Relaxed structures: P4/mmm TiAl(101) on P2/c YTaO4(001)

2 cells of TiAl(101) on 1 of YTaO4(001), with [10-1] along [100]; the film is strained by +3.5% and −3.2% in the plane and +0.3% along its normal. The learned potential PET-MAD placed the film on the substrate, for up to three pairs of terminations. DFT then relaxed up to 6 Å on each side of the interface, with the rest of the substrate held and the rest of the film rigid, and the same atoms of each slab alone.

The interface (10 Al, 28 O, 7 Ta, 10 Ti and 7 Y atoms), relaxed in r2SCAN+rVV10:
62
Lattice="5.1082 0 0 0 5.4317 0 0 0 43.2" pbc="T T F"
O 0.202 2.719 7.203
O 3.307 0.319 7.374
Ta 4.409 1.507 8.251
Y 1.83 4.14 8.293
O 0.621 0.375 9.002
O 3.093 2.471 9.342
O 0.446 2.992 9.813
O 3.041 5.033 10.068
Y 1.645 1.291 10.893
Ta 4.214 3.819 10.904
O 0.248 5.043 11.711
O 2.868 3.033 12.118
O 0.135 2.419 12.329
O 2.726 0.444 12.746
Ta 3.907 1.658 13.539
Y 1.353 4.16 13.539
O 5.089 0.444 14.331
O 2.576 2.378 14.813
O 4.938 3.053 14.893
O 2.425 4.988 15.375
Y 1.053 1.271 16.168
Ta 3.607 3.774 16.168
O 4.788 4.988 16.96
O 2.275 3.053 17.442
O 4.637 2.378 17.522
O 2.124 0.444 18.004
Ta 3.306 1.658 18.797
Y 0.752 4.16 18.797
O 4.488 0.444 19.589
O 1.954 2.342 20.073
O 4.315 3.053 20.141
O 1.76 4.928 20.69
Ta 2.966 3.694 21.431
Y 0.43 1.236 21.453
O 4.085 4.983 22.206
O 4.007 2.324 22.741
O 1.63 2.974 22.717
O 1.396 0.43 23.418
Y 0.072 4.115 23.915
Ta 2.651 1.653 24.125
O 3.993 0.466 25.012
O 3.45 3.255 25.105
Ti 3.432 4.609 26.553
Al 1.069 0.526 26.741
Ti 3.608 1.837 26.665
Al 1.007 3.176 26.744
Al 2.543 3.201 28.921
Al 2.554 0.482 28.962
Ti 0.003 1.832 28.995
Ti 5.055 4.56 28.954
Al 4.12 0.482 31.267
Ti 1.566 1.84 31.267
Al 4.12 3.198 31.267
Ti 1.566 4.556 31.267
Al 0.619 0.482 33.587
Ti 3.174 1.839 33.559
Al 0.619 3.198 33.587
Ti 3.174 4.554 33.559
Ti 4.788 1.839 35.841
Ti 4.788 4.554 35.841
Al 2.21 0.478 35.956
Al 2.21 3.194 35.956

The strained slab of P4/mmm TiAl(101) alone (10 Al and 10 Ti atoms), relaxed in r2SCAN+rVV10:
20
Lattice="5.1082 0 0 0 5.4317 0 0 0 22.4" pbc="T T F"
Al 0.805 0.231 6.512
Al 0.805 2.946 6.511
Ti 3.346 1.589 6.644
Ti 3.346 4.304 6.644
Al 2.366 0.231 8.881
Ti 4.936 1.589 8.903
Al 2.366 2.947 8.881
Ti 4.936 4.305 8.903
Al 3.95 0.232 11.198
Ti 1.396 1.589 11.198
Al 3.95 2.947 11.198
Ti 1.396 4.305 11.198
Al 0.45 0.231 13.519
Ti 3.004 1.588 13.49
Al 0.45 2.947 13.519
Ti 3.004 4.304 13.49
Ti 4.618 1.588 15.772
Ti 4.618 4.304 15.772
Al 2.04 0.228 15.888
Al 2.04 2.944 15.888
